Relaxed crystal structures

SrCO2 (Imm2), relaxed in r2SCAN:
{"group": "Imm2", "cell": {"a": 3.913, "b": 5.377, "c": 5.958}, "sites": [["Sr", "2a", 0, 0, 0.59], ["C", "2a", 0, 0, 0.1214], ["O", "4d", 0, 0.2035, 0.0007]]}
